Relaxed surfaces of W3Co3C (Fd-3m)

Miller indices refer to the conventional cell with roughly a = 11.0 Å. A slab's termination, or an adsorbate's site, needn't be the most stable one. Unless it was free, the lattice is the bulk crystal's, which may come from another functional.

A (111) slab (8 C, 24 Co and 24 W atoms, net moment 41.4 μB), relaxed in r2SCAN with the first 21 atoms held:
56
Lattice="7.8008 0 0 -3.9004 6.7557 0 0 0 26.082" pbc="T T F"
Co 0 0 11.036
Co 3.9 0 11.036
Co -1.95 3.378 11.036
C 1.95 3.378 11.036
Co 5.851 1.126 11.772
W 0.386 2.475 12.147
W 3.515 2.475 12.147
W 1.95 5.184 12.147
Co 1.95 0.318 12.343
Co -0.699 4.908 12.343
Co 4.6 4.908 12.343
W 4.286 0.223 13.739
W 7.415 0.223 13.739
W 5.851 2.932 13.739
C 0 2.252 14.22
C 3.9 2.252 14.22
Co -1.95 5.63 14.22
C 1.95 5.63 14.22
W 1.95 1.571 14.702
W 0.386 4.281 14.702
W 3.515 4.281 14.702
C 1.95 1.013 7.618
C -0.098 4.56 7.618
C 3.998 4.56 7.618
Co 5.851 1.126 7.741
W 0.536 2.561 7.709
W 3.364 2.561 7.709
W 1.95 5.011 7.709
W -1.95 3.936 8.36
W -3.417 6.477 8.36
W -0.483 6.477 8.36
Co -0.737 1.826 9.685
Co 4.637 1.826 9.685
Co 1.95 6.481 9.685
W 1.95 1.63 9.888
W 0.437 4.252 9.888
W 3.464 4.252 9.888
Co -1.95 5.63 10.33
Co -1.95 4.199 16.121
Co -3.189 6.345 16.121
Co -0.711 6.345 16.121
W -0.433 2.002 16.278
W 4.334 2.002 16.278
W 1.95 6.13 16.278
Co 1.95 3.378 16.747
Co 1.95 1.148 17.481
C 5.851 1.126 17.505
Co 0.019 4.493 17.481
Co 3.881 4.493 17.481
Co -1.95 5.63 18.272
W 4.246 0.199 18.371
W 7.455 0.199 18.371
W 5.851 2.979 18.371
Co 0.659 2.633 18.79
Co 3.241 2.633 18.79
Co 1.95 4.868 18.79

A (110) slab (12 C, 36 Co and 36 W atoms, net moment 59.1 μB), relaxed in r2SCAN with the first 28 atoms held:
84
Lattice="7.8008 0 0 0 11.032 0 0 0 25.1903" pbc="T T F"
Co 0 0 11.27
Co 3.9 0 11.27
W 5.851 1.925 11.27
Co 0.699 2.264 11.27
Co 3.201 2.264 11.27
W 1.95 4.683 11.27
C 0 5.516 11.27
C 3.9 5.516 11.27
W 5.851 6.349 11.27
Co 4.6 8.768 11.27
Co 7.101 8.768 11.27
W 1.95 9.107 11.27
Co 1.95 0.494 12.521
Co 5.851 10.537 12.521
W 4.286 4.137 12.835
W 7.415 4.137 12.835
W 0.386 6.895 12.835
W 3.515 6.895 12.835
Co 1.95 2.758 13.221
C 5.851 2.758 13.221
C 1.95 8.274 13.221
Co 5.851 8.274 13.221
W 4.286 1.379 13.606
W 7.415 1.379 13.606
W 0.386 9.653 13.606
W 3.515 9.653 13.606
Co 1.95 5.022 13.92
Co 5.851 6.01 13.92
C 0 0 7.255
C 3.9 0 7.255
Co 0.682 3.226 7.408
Co 3.219 3.226 7.408
Co 0 5.516 7.432
Co 3.9 5.516 7.432
Co 4.582 7.806 7.408
Co 7.119 7.806 7.408
W 1.95 0.61 7.551
W 5.851 3.731 7.576
W 1.95 7.301 7.576
W 5.851 10.422 7.551
Co 1.95 5.027 8.57
Co 5.851 6.005 8.57
W 4.34 1.349 8.896
W 7.362 1.349 8.896
W 0.439 9.683 8.896
W 3.461 9.683 8.896
Co 1.95 2.734 9.282
C 5.851 2.757 9.346
C 1.95 8.275 9.346
Co 5.851 8.298 9.282
W 4.278 4.134 9.725
W 7.423 4.134 9.725
W 0.378 6.898 9.725
W 3.523 6.898 9.725
Co 1.95 0.503 10.043
Co 5.851 10.529 10.043
Co 0 5.516 15.11
Co 3.9 5.516 15.11
C 0 0 15.15
C 3.9 0 15.15
W 1.95 0.775 15.209
Co 0.727 3.229 15.191
Co 3.173 3.229 15.191
W 5.851 3.586 15.208
W 1.95 7.446 15.208
Co 4.628 7.803 15.191
Co 7.073 7.803 15.191
W 5.851 10.257 15.209
Co 1.95 4.997 16.513
Co 5.851 6.035 16.513
W 4.442 1.426 16.618
W 7.26 1.426 16.618
W 0.541 9.606 16.618
W 3.359 9.606 16.618
Co 1.95 2.678 17.17
Co 5.851 8.354 17.17
W 4.226 4.113 17.256
W 7.475 4.113 17.256
W 0.326 6.919 17.256
W 3.575 6.919 17.256
C 5.851 2.794 17.419
C 1.95 8.238 17.419
Co 1.95 0.462 17.76
Co 5.851 10.57 17.76

A (100) slab (8 C, 24 Co and 24 W atoms, net moment 39.9 μB), relaxed in r2SCAN:
56
Lattice="7.8008 0 0 0 7.8008 0 0 0 25.772" pbc="T T F"
W 4.169 2.254 7.717
W 7.533 5.547 7.717
Co 3.173 0.074 8.236
Co 0.727 7.727 8.236
W 5.851 0 8.313
C 5.954 2.093 8.561
C 5.747 5.708 8.561
Co 1.874 1.88 8.834
Co 2.027 5.921 8.834
Co 0.745 3.871 9.185
Co 3.155 3.93 9.185
W 5.851 3.9 9.589
W 7.343 1.519 10.014
W 4.358 6.282 10.014
W 4.335 1.523 10.133
W 7.366 6.277 10.133
W 1.95 0 10.783
Co 1.955 2.643 11.014
Co 1.946 5.158 11.014
C 7.776 0.038 11.5
Co 3.92 3.913 11.461
Co 7.781 3.887 11.461
C 3.925 7.763 11.5
Co 5.853 2.637 12.014
Co 5.849 5.163 12.014
W 5.851 0 12.36
W 0.394 1.562 12.884
W 3.512 1.556 12.887
W 0.388 6.245 12.887
W 3.506 6.239 12.884
W 1.95 3.9 13.412
Co 4.588 3.898 13.758
Co 7.114 3.902 13.758
C 1.988 1.975 14.272
Co 5.838 1.97 14.311
C 1.912 5.826 14.272
Co 5.864 5.831 14.311
Co 7.108 0.004 14.758
Co 4.593 7.796 14.758
W 1.95 0 14.989
W 0.427 2.385 15.639
W 3.474 5.416 15.639
W 3.469 2.408 15.758
W 0.431 5.393 15.758
W 5.851 3.9 16.183
Co 5.821 1.205 16.587
Co 5.88 6.596 16.587
Co 3.83 0.076 16.938
Co 0.07 7.724 16.938
C 4.043 3.797 17.211
C 7.658 4.004 17.211
Co 1.876 1.223 17.536
W 1.95 3.9 17.459
Co 2.024 6.578 17.536
W 7.497 2.218 18.055
W 4.204 5.582 18.055
